Relaxed structures from a DFT study of Al(N(CH3)2)3Br adsorbed on Al-terminated Al3Ta(110)

They can include metastable forms and reference structures, such as a clean host or a free molecule. Learned potentials proposed many of the starting structures, and made any amorphous part.

A slab (Al89BrC6H18N3Ta24), relaxed in rev-vdW-DF2 with the first 64 atoms held:
141
Lattice="13.8361 0 0 -3.2695 13.4442 0 0 0 27.5" pbc="T T F"
Al 2.39 0.84 6
Al 9.308 0.84 6
Al 0.252 2.521 6
Al 7.17 2.521 6
Al 5.032 4.201 6
Al 11.95 4.201 6
Al 2.893 5.882 6
Al 9.811 5.882 6
Al 0.755 7.562 6
Al 7.673 7.562 6
Al -1.383 9.243 6
Al 5.535 9.243 6
Al 3.397 10.923 6
Al 10.315 10.923 6
Al 1.259 12.604 6
Al 8.177 12.604 6
Al 0 0 7.36
Ta 6.918 0 7.36
Al 4.78 1.681 7.36
Ta 11.698 1.681 7.36
Ta 2.642 3.361 7.36
Al 9.56 3.361 7.36
Al 0.503 5.042 7.36
Ta 7.421 5.042 7.36
Ta -1.635 6.722 7.36
Al 5.283 6.722 7.36
Ta 3.145 8.403 7.36
Al 10.063 8.403 7.36
Al 1.007 10.083 7.36
Ta 7.925 10.083 7.36
Ta -1.131 11.764 7.36
Al 5.787 11.764 7.36
Al 2.39 0.84 8.72
Al 9.308 0.84 8.72
Al 0.252 2.521 8.72
Al 7.17 2.521 8.72
Al 5.032 4.201 8.72
Al 11.95 4.201 8.72
Al 2.893 5.882 8.72
Al 9.811 5.882 8.72
Al 0.755 7.562 8.72
Al 7.673 7.562 8.72
Al -1.383 9.243 8.72
Al 5.535 9.243 8.72
Al 3.397 10.923 8.72
Al 10.315 10.923 8.72
Al 1.259 12.604 8.72
Al 8.177 12.604 8.72
Ta 0 0 10.079
Al 6.918 0 10.079
Ta 4.78 1.681 10.079
Al 11.698 1.681 10.079
Al 2.642 3.361 10.079
Ta 9.56 3.361 10.079
Ta 0.503 5.042 10.079
Al 7.421 5.042 10.079
Al -1.635 6.722 10.079
Ta 5.283 6.722 10.079
Al 3.145 8.403 10.079
Ta 10.063 8.403 10.079
Ta 1.007 10.083 10.079
Al 7.925 10.083 10.079
Al -1.131 11.764 10.079
Ta 5.787 11.764 10.079
Al 2.39 0.842 11.411
Al 9.311 0.833 11.415
Al 0.256 2.536 11.414
Al 7.172 2.518 11.409
Al 5.03 4.202 11.362
Al 11.962 4.213 11.42
Al 2.896 5.887 11.438
Al 9.817 5.886 11.414
Al 7.673 7.568 11.404
Al -1.389 9.238 11.395
Al 3.395 10.915 11.362
Al 10.309 10.919 11.416
Al 1.257 12.601 11.405
Al 8.17 12.596 11.419
Al 0.755 7.564 11.466
Al 5.531 9.238 11.484
Ta 11.703 1.684 12.796
Ta 2.664 3.369 12.783
Ta 7.436 5.034 12.775
Ta -1.625 6.744 12.815
Ta 3.131 8.401 12.759
Ta 7.91 10.068 12.821
Ta -1.146 11.77 12.779
Ta 3.651 13.434 12.784
Al 0.973 10.072 12.932
Al -0.002 0.008 13.007
Al 4.779 1.653 12.982
Al 9.573 3.362 13.005
Al 5.285 6.721 12.97
Al 10.051 8.399 12.995
Al 0.577 5.138 13.113
Al 5.76 11.703 13.074
Al 5.076 4.141 13.937
Al 3.341 10.915 13.926
Al 9.312 0.832 14.046
Al 2.389 0.857 14.047
Al 0.267 2.541 14.04
Al 7.191 2.504 14.041
Al 7.664 7.565 14.024
Al -1.413 9.253 14.005
Al 1.236 12.611 14.034
Al 11.97 4.213 14.053
Al 9.823 5.882 14.051
Al 10.295 10.929 14.051
Al 8.169 12.602 14.056
Al 2.99 5.881 14.181
Al 0.862 7.71 14.278
Al 5.361 9.128 14.313
H 1.64 10.253 15.894
H 5.436 5.905 16.108
N 3.302 5.889 16.203
N 1.187 8.195 16.263
N 4.817 8.912 16.318
H 1.31 5.13 16.369
H -0.039 9.947 16.38
H 3.671 10.738 16.392
H 4.712 4.316 16.469
H 2.586 3.943 16.634
Al 3.115 7.784 16.57
C 1.008 9.641 16.556
C 4.627 5.406 16.655
H 6.379 7.481 16.67
H 5.412 10.933 16.708
C 2.295 4.989 16.829
H 0.101 6.441 16.872
H -0.805 7.955 16.944
C 4.545 10.271 16.878
H 6.803 9.163 17.037
C 0.185 7.501 17.127
C 5.994 8.415 17.096
H 1.259 9.858 17.61
H 4.758 5.567 17.74
H 2.229 5.157 17.917
H 4.34 10.214 17.959
H 0.437 7.604 18.193
H 5.735 8.252 18.154
Br 3.115 7.835 18.957

A slab (Al89BrC6H18N3Ta24), relaxed in rev-vdW-DF2 with the first 64 atoms held:
141
Lattice="13.8361 0 0 -3.2695 13.4442 0 0 0 27.5" pbc="T T F"
Al 2.39 0.84 6
Al 9.308 0.84 6
Al 0.252 2.521 6
Al 7.17 2.521 6
Al 5.032 4.201 6
Al 11.95 4.201 6
Al 2.893 5.882 6
Al 9.811 5.882 6
Al 0.755 7.562 6
Al 7.673 7.562 6
Al -1.383 9.243 6
Al 5.535 9.243 6
Al 3.397 10.923 6
Al 10.315 10.923 6
Al 1.259 12.604 6
Al 8.177 12.604 6
Al 0 0 7.36
Ta 6.918 0 7.36
Al 4.78 1.681 7.36
Ta 11.698 1.681 7.36
Ta 2.642 3.361 7.36
Al 9.56 3.361 7.36
Al 0.503 5.042 7.36
Ta 7.421 5.042 7.36
Ta -1.635 6.722 7.36
Al 5.283 6.722 7.36
Ta 3.145 8.403 7.36
Al 10.063 8.403 7.36
Al 1.007 10.083 7.36
Ta 7.925 10.083 7.36
Ta -1.131 11.764 7.36
Al 5.787 11.764 7.36
Al 2.39 0.84 8.72
Al 9.308 0.84 8.72
Al 0.252 2.521 8.72
Al 7.17 2.521 8.72
Al 5.032 4.201 8.72
Al 11.95 4.201 8.72
Al 2.893 5.882 8.72
Al 9.811 5.882 8.72
Al 0.755 7.562 8.72
Al 7.673 7.562 8.72
Al -1.383 9.243 8.72
Al 5.535 9.243 8.72
Al 3.397 10.923 8.72
Al 10.315 10.923 8.72
Al 1.259 12.604 8.72
Al 8.177 12.604 8.72
Ta 0 0 10.079
Al 6.918 0 10.079
Ta 4.78 1.681 10.079
Al 11.698 1.681 10.079
Al 2.642 3.361 10.079
Ta 9.56 3.361 10.079
Ta 0.503 5.042 10.079
Al 7.421 5.042 10.079
Al -1.635 6.722 10.079
Ta 5.283 6.722 10.079
Al 3.145 8.403 10.079
Ta 10.063 8.403 10.079
Ta 1.007 10.083 10.079
Al 7.925 10.083 10.079
Al -1.131 11.764 10.079
Ta 5.787 11.764 10.079
Al 2.397 0.849 11.414
Al 9.309 0.84 11.411
Al 0.258 2.529 11.414
Al 7.169 2.524 11.378
Al 11.955 4.202 11.413
Al 9.81 5.88 11.412
Al 0.758 7.562 11.379
Al 7.663 7.557 11.409
Al -1.384 9.243 11.411
Al 5.532 9.232 11.409
Al 3.396 10.922 11.412
Al 10.312 10.92 11.412
Al 1.258 12.609 11.413
Al 8.174 12.601 11.412
Al 5.028 4.2 11.461
Al 2.893 5.878 11.461
Ta 11.704 1.677 12.791
Ta 2.656 3.379 12.801
Ta 7.425 5.025 12.774
Ta 12.198 6.725 12.787
Ta 3.128 8.402 12.774
Ta 7.912 10.066 12.801
Ta -1.136 11.769 12.791
Ta 3.652 13.441 12.787
Al 4.795 1.712 13.015
Al 9.581 3.366 12.987
Al 0.531 5.064 13.016
Al 10.054 8.393 13.007
Al 1.007 10.105 12.987
Al 5.78 11.752 13.006
Al -3.271 13.443 13.003
Al 5.232 6.656 13.053
Al 9.322 0.83 14.044
Al 2.392 0.855 14.04
Al 0.266 2.527 14.04
Al 7.215 2.511 13.968
Al 11.956 4.204 14.05
Al 9.799 5.872 14.047
Al 7.656 7.531 14.045
Al 0.735 7.604 13.969
Al 5.509 9.219 14.044
Al -1.397 9.254 14.044
Al 3.39 10.91 14.047
Al 10.304 10.918 14.049
Al 1.26 12.611 14.049
Al 8.174 12.592 14.049
Al 5.06 4.181 14.276
Al 2.867 5.905 14.276
H 5.058 1.91 16.258
N 5.186 4.041 16.33
H 0.662 5.383 16.265
N 2.707 5.998 16.33
H 3.493 2.732 16.437
H 1.824 4.05 16.44
H 7.176 4.826 16.415
H 3.011 8.116 16.411
H 7.072 3.047 16.518
H 1.304 7.604 16.518
C 4.548 2.76 16.746
C 1.609 5.082 16.75
C 6.59 3.995 16.826
C 2.339 7.354 16.825
Br 5.821 7.395 16.911
Al 4.369 5.555 17.233
H 4.622 2.625 17.837
H 1.464 5.122 17.842
H 6.607 4.035 17.931
H 2.375 7.382 17.93
H 2.841 3.612 18.86
N 4.152 5.28 19.011
C 3.335 4.24 19.613
H 5.402 6.875 19.622
C 4.779 6.081 20.051
H 3.938 3.569 20.26
H 2.539 4.668 20.259
H 5.423 5.46 20.707
H 4.021 6.559 20.706

A slab (Al89BrC6H18N3Ta24), relaxed in rev-vdW-DF2 with the first 64 atoms held:
141
Lattice="13.8361 0 0 -3.2695 13.4442 0 0 0 27.5" pbc="T T F"
Al 2.39 0.84 6
Al 9.308 0.84 6
Al 0.252 2.521 6
Al 7.17 2.521 6
Al 5.032 4.201 6
Al 11.95 4.201 6
Al 2.893 5.882 6
Al 9.811 5.882 6
Al 0.755 7.562 6
Al 7.673 7.562 6
Al -1.383 9.243 6
Al 5.535 9.243 6
Al 3.397 10.923 6
Al 10.315 10.923 6
Al 1.259 12.604 6
Al 8.177 12.604 6
Al 0 0 7.36
Ta 6.918 0 7.36
Al 4.78 1.681 7.36
Ta 11.698 1.681 7.36
Ta 2.642 3.361 7.36
Al 9.56 3.361 7.36
Al 0.503 5.042 7.36
Ta 7.421 5.042 7.36
Ta -1.635 6.722 7.36
Al 5.283 6.722 7.36
Ta 3.145 8.403 7.36
Al 10.063 8.403 7.36
Al 1.007 10.083 7.36
Ta 7.925 10.083 7.36
Ta -1.131 11.764 7.36
Al 5.787 11.764 7.36
Al 2.39 0.84 8.72
Al 9.308 0.84 8.72
Al 0.252 2.521 8.72
Al 7.17 2.521 8.72
Al 5.032 4.201 8.72
Al 11.95 4.201 8.72
Al 2.893 5.882 8.72
Al 9.811 5.882 8.72
Al 0.755 7.562 8.72
Al 7.673 7.562 8.72
Al -1.383 9.243 8.72
Al 5.535 9.243 8.72
Al 3.397 10.923 8.72
Al 10.315 10.923 8.72
Al 1.259 12.604 8.72
Al 8.177 12.604 8.72
Ta 0 0 10.079
Al 6.918 0 10.079
Ta 4.78 1.681 10.079
Al 11.698 1.681 10.079
Al 2.642 3.361 10.079
Ta 9.56 3.361 10.079
Ta 0.503 5.042 10.079
Al 7.421 5.042 10.079
Al -1.635 6.722 10.079
Ta 5.283 6.722 10.079
Al 3.145 8.403 10.079
Ta 10.063 8.403 10.079
Ta 1.007 10.083 10.079
Al 7.925 10.083 10.079
Al -1.131 11.764 10.079
Ta 5.787 11.764 10.079
Al 9.305 0.838 11.407
Al 0.249 2.523 11.394
Al 5.037 4.195 11.362
Al 11.937 4.199 11.414
Al 2.893 5.884 11.401
Al 9.802 5.872 11.416
Al 0.751 7.566 11.413
Al 7.672 7.559 11.417
Al 5.54 9.245 11.41
Al -1.378 9.253 11.419
Al 3.397 10.922 11.357
Al 10.325 10.937 11.42
Al 1.255 12.6 11.442
Al 8.187 12.609 11.417
Al 2.384 0.838 11.459
Al 7.163 2.514 11.486
Ta 3.658 13.408 12.748
Ta 11.686 1.684 12.798
Ta 2.626 3.378 12.752
Ta 7.395 5.022 12.813
Ta 12.191 6.725 12.792
Ta 3.148 8.399 12.78
Ta 7.94 10.084 12.79
Ta -1.104 11.795 12.824
Al 4.744 1.625 12.967
Al 0.494 5.058 12.986
Al 5.288 6.738 12.991
Al 10.065 8.405 13.009
Al 1.019 10.1 13.018
Al 5.818 11.762 12.975
Al 0.04 0.036 13.058
Al 9.493 3.319 13.079
Al 5.002 4.224 13.927
Al 3.462 10.893 13.923
Al 9.262 0.819 14.032
Al 0.24 2.557 14.003
Al 11.932 4.208 14.046
Al 2.88 5.891 14.024
Al 5.564 9.231 14.045
Al 9.796 5.872 14.053
Al 7.676 7.546 14.054
Al 0.747 7.568 14.05
Al -1.38 9.259 14.053
Al 10.337 10.938 14.055
Al 8.181 12.61 14.055
Al 1.342 12.562 14.202
Al 2.449 0.936 14.27
Al 6.975 2.369 14.32
H 3.03 3.425 16.052
H 3.785 12.702 16.122
N 2.793 1.314 16.3
N 1.663 12.517 16.256
N 6.198 2.149 16.375
H 4.935 3.894 16.4
H -0.239 11.542 16.373
H 3.205 11.056 16.467
H 1.417 2.928 16.557
C 2.493 2.718 16.696
H 6.65 4.21 16.735
H 1.154 10.501 16.668
C 3.033 12.13 16.679
H -1.468 12.887 16.669
H 0.787 0.881 16.841
Al 4.659 0.913 16.767
H 7.884 0.866 16.757
C 5.827 3.496 16.907
C 0.743 11.507 16.857
C 1.795 0.474 17.034
H 8.168 2.594 17.05
C 7.427 1.781 17.15
H 2.743 2.885 17.759
H 3.167 12.275 17.766
H 0.639 11.65 17.945
H 5.613 3.451 17.989
H 1.978 0.486 18.12
H 7.204 1.645 18.221
Br 4.635 0.91 19.12

A slab (Al89BrC6H18N3Ta24), relaxed in rev-vdW-DF2 with the first 64 atoms held:
141
Lattice="13.8361 0 0 -3.2695 13.4442 0 0 0 27.5" pbc="T T F"
Al 2.39 0.84 6
Al 9.308 0.84 6
Al 0.252 2.521 6
Al 7.17 2.521 6
Al 5.032 4.201 6
Al 11.95 4.201 6
Al 2.893 5.882 6
Al 9.811 5.882 6
Al 0.755 7.562 6
Al 7.673 7.562 6
Al -1.383 9.243 6
Al 5.535 9.243 6
Al 3.397 10.923 6
Al 10.315 10.923 6
Al 1.259 12.604 6
Al 8.177 12.604 6
Al 0 0 7.36
Ta 6.918 0 7.36
Al 4.78 1.681 7.36
Ta 11.698 1.681 7.36
Ta 2.642 3.361 7.36
Al 9.56 3.361 7.36
Al 0.503 5.042 7.36
Ta 7.421 5.042 7.36
Ta -1.635 6.722 7.36
Al 5.283 6.722 7.36
Ta 3.145 8.403 7.36
Al 10.063 8.403 7.36
Al 1.007 10.083 7.36
Ta 7.925 10.083 7.36
Ta -1.131 11.764 7.36
Al 5.787 11.764 7.36
Al 2.39 0.84 8.72
Al 9.308 0.84 8.72
Al 0.252 2.521 8.72
Al 7.17 2.521 8.72
Al 5.032 4.201 8.72
Al 11.95 4.201 8.72
Al 2.893 5.882 8.72
Al 9.811 5.882 8.72
Al 0.755 7.562 8.72
Al 7.673 7.562 8.72
Al -1.383 9.243 8.72
Al 5.535 9.243 8.72
Al 3.397 10.923 8.72
Al 10.315 10.923 8.72
Al 1.259 12.604 8.72
Al 8.177 12.604 8.72
Ta 0 0 10.079
Al 6.918 0 10.079
Ta 4.78 1.681 10.079
Al 11.698 1.681 10.079
Al 2.642 3.361 10.079
Ta 9.56 3.361 10.079
Ta 0.503 5.042 10.079
Al 7.421 5.042 10.079
Al -1.635 6.722 10.079
Ta 5.283 6.722 10.079
Al 3.145 8.403 10.079
Ta 10.063 8.403 10.079
Ta 1.007 10.083 10.079
Al 7.925 10.083 10.079
Al -1.131 11.764 10.079
Ta 5.787 11.764 10.079
Al 9.309 0.843 11.411
Al 7.165 2.52 11.414
Al 5.027 4.195 11.411
Al 11.949 4.197 11.379
Al 2.888 5.877 11.41
Al 9.809 5.88 11.411
Al 0.755 7.558 11.413
Al 7.671 7.563 11.412
Al -1.381 9.245 11.411
Al 5.535 9.241 11.412
Al 3.395 10.922 11.411
Al 10.32 10.937 11.412
Al 1.254 12.603 11.379
Al 8.188 12.614 11.413
Al 2.391 0.844 11.461
Al 0.254 2.523 11.462
Ta 11.697 1.701 12.788
Ta 2.635 3.355 12.771
Ta 7.413 5.041 12.796
Ta 12.194 6.726 12.781
Ta 3.145 8.396 12.795
Ta 7.928 10.088 12.793
Ta -1.114 11.769 12.786
Ta 3.652 13.44 12.781
Al 4.759 1.662 13.001
Al 9.536 3.354 12.99
Al 0.489 5.019 12.999
Al 5.273 6.711 13.02
Al 10.062 8.411 13.001
Al 1.004 10.06 12.99
Al 5.793 11.767 13.001
Al 0.068 0.089 13.095
Al 9.317 0.842 14.046
Al 5.005 4.181 14.047
Al 11.907 4.213 13.97
Al 2.878 5.854 14.044
Al 9.798 5.892 14.046
Al 7.67 7.566 14.049
Al 5.537 9.243 14.049
Al -1.386 9.253 14.045
Al 3.406 10.915 14.045
Al 10.322 10.94 14.037
Al 1.277 12.567 13.969
Al 8.19 12.617 14.04
Al 7.161 2.514 14.052
Al 0.747 7.554 14.052
Al 2.445 0.877 14.278
Al 0.275 2.589 14.28
N 2.591 0.766 16.327
H 4.584 1.555 16.328
H 11.929 2.142 16.307
N 0.146 2.731 16.328
H 0.51 4.843 16.308
H -0.83 12.08 16.279
H 12.619 4.382 16.423
H 1.216 13.213 16.435
H -2.371 12.912 16.542
H 13.064 0.809 16.571
C -0.191 4.12 16.747
C 4.017 0.719 16.759
C 12.87 1.864 16.812
C -1.3 12.937 16.792
Br 3.271 4.104 17.132
Al 1.792 2.273 17.27
H -0.163 4.211 17.849
H 4.091 0.76 17.861
H 12.74 1.976 17.9
H -1.171 12.818 17.879
H 0.189 0.262 18.791
N 1.504 1.92 19.031
C 0.665 0.866 19.574
H 2.734 3.487 19.754
C 2.093 2.679 20.126
H 1.247 0.172 20.218
H -0.146 1.277 20.211
H 2.709 2.029 20.781
H 1.311 3.132 20.77
